Relaxed point defects in Ag2PO3F (C2/c)

Each is one defect in a periodic cell, named by the atoms that it adds and removes. Nearby atoms may have rearranged, and its site needn't be the most stable one. Unless it was free, the lattice is the bulk crystal's, which may come from another functional.

P in place of one Ag atom (Ag31F16O48P17, charge +2), loosely relaxed in r2SCAN:
112
Lattice="-9.3412 -5.4466 -0.4338 -9.3412 5.4466 -0.4338 -0.6446 0 -14.8084" pbc="T T T"
Ag -14.632 -2.731 -15.429
Ag -14.502 2.768 -15.311
F -11.38 -3.015 -15.225
F -15.972 -0.394 -15.225
Ag -9.94 0.038 -15.193
F -11.339 2.392 -15.015
F -6.767 -0.339 -14.874
Ag -0.708 -0.012 -14.627
O -17.684 0.815 -13.938
P -16.291 0.239 -13.798
P -11.642 -2.504 -13.739
O -13.064 -1.98 -13.748
O -13.047 3.509 -13.652
O -15.202 1.279 -13.599
O -10.577 -1.433 -13.531
P -11.645 2.943 -13.548
P -6.998 0.224 -13.396
O -8.407 0.784 -13.423
O -10.572 3.997 -13.322
O -5.911 1.269 -13.221
O -11.437 -3.724 -12.858
O -16.192 -0.931 -12.83
Ag -13.262 0.195 -12.789
Ag -8.677 -2.459 -12.569
O -11.511 1.742 -12.638
O -6.834 -0.991 -12.499
Ag -8.593 2.954 -12.506
Ag -3.932 0.261 -12.35
Ag -14.496 -2.564 -11.816
Ag -9.75 -5.286 -11.566
Ag -9.807 0.127 -11.547
Ag -5.201 -2.551 -11.311
Ag -11.037 -2.48 -10.681
Ag -15.737 0.313 -10.74
O -12.84 -0.974 -10.616
Ag -10.92 3.016 -10.53
O -8.151 -3.579 -10.426
Ag -6.378 0.224 -10.331
O -8.062 1.821 -10.321
O -3.519 -1.066 -10.115
O -13.765 1.299 -9.927
P -12.681 0.252 -9.736
O -11.275 0.814 -9.706
O -9.128 -1.38 -9.618
O -4.381 1.292 -9.637
O -9.005 4.062 -9.599
P -8.039 -2.431 -9.438
P -3.328 0.233 -9.354
O -1.903 0.752 -9.354
P -7.937 3.007 -9.386
O -6.638 -1.877 -9.288
O -6.531 3.58 -9.279
Ag -14.433 -2.615 -8.218
F -12.927 -0.279 -8.249
F -8.373 -3.077 -8.018
Ag -9.882 0.023 -7.957
F -11.398 -2.543 -7.906
F -8.218 2.42 -7.927
Ag -4.806 -2.56 -7.821
F -3.604 -0.162 -7.823
F -15.723 0.625 -7.761
F -11.159 3.094 -7.69
Ag -0.505 0.095 -7.515
F -7.273 -0.05 -7.109
O -17.605 -0.452 -6.57
O -13.27 -3.106 -6.403
P -11.737 -2.948 -6.418
P -16.239 0.119 -6.386
O -11.036 -4.266 -6.169
O -12.786 1.999 -6.228
P -11.352 2.498 -6.237
O -10.28 1.407 -6.148
O -5.543 -1.298 -5.848
O -15.185 -0.72 -5.763
P -6.873 -0.646 -5.735
O -11.254 -1.788 -5.566
O -8.06 -1.733 -5.592
Ag -12.928 -0.22 -5.392
O -11.097 3.645 -5.279
Ag -8.451 2.707 -5.189
O -6.983 -3.933 -5.15
Ag -3.594 -0.198 -4.991
O -7.101 0.407 -4.699
P -8.252 -3.022 -4.645
Ag -9.65 0.251 -4.188
Ag -13.765 2.672 -4.194
Ag -4.811 2.463 -3.882
Ag -0.321 0.027 -3.77
Ag -10.575 -2.938 -3.493
O -7.528 -2.409 -3.311
Ag -15.214 -0.484 -3.236
O -12.316 0.895 -3.197
O -7.789 3.553 -3.154
Ag -5.758 -0.179 -2.86
Ag -10.709 2.551 -2.912
O -3.029 1.042 -2.728
O -13.208 -1.375 -2.468
O -10.701 -0.897 -2.432
P -12.114 -0.338 -2.325
O -15.163 1.876 -2.331
O -8.639 1.357 -2.183
O -8.221 -4.494 -2.075
P -7.603 2.461 -2.11
P -7.294 -3.342 -2.003
O -3.946 -1.211 -1.978
O -6.156 1.987 -2.026
O -1.448 -0.704 -1.789
P -2.859 -0.148 -1.803
F -7.736 -2.346 -0.902
F -12.23 0.2 -0.845
F -7.849 3.167 -0.72
F -3.106 0.391 -0.342
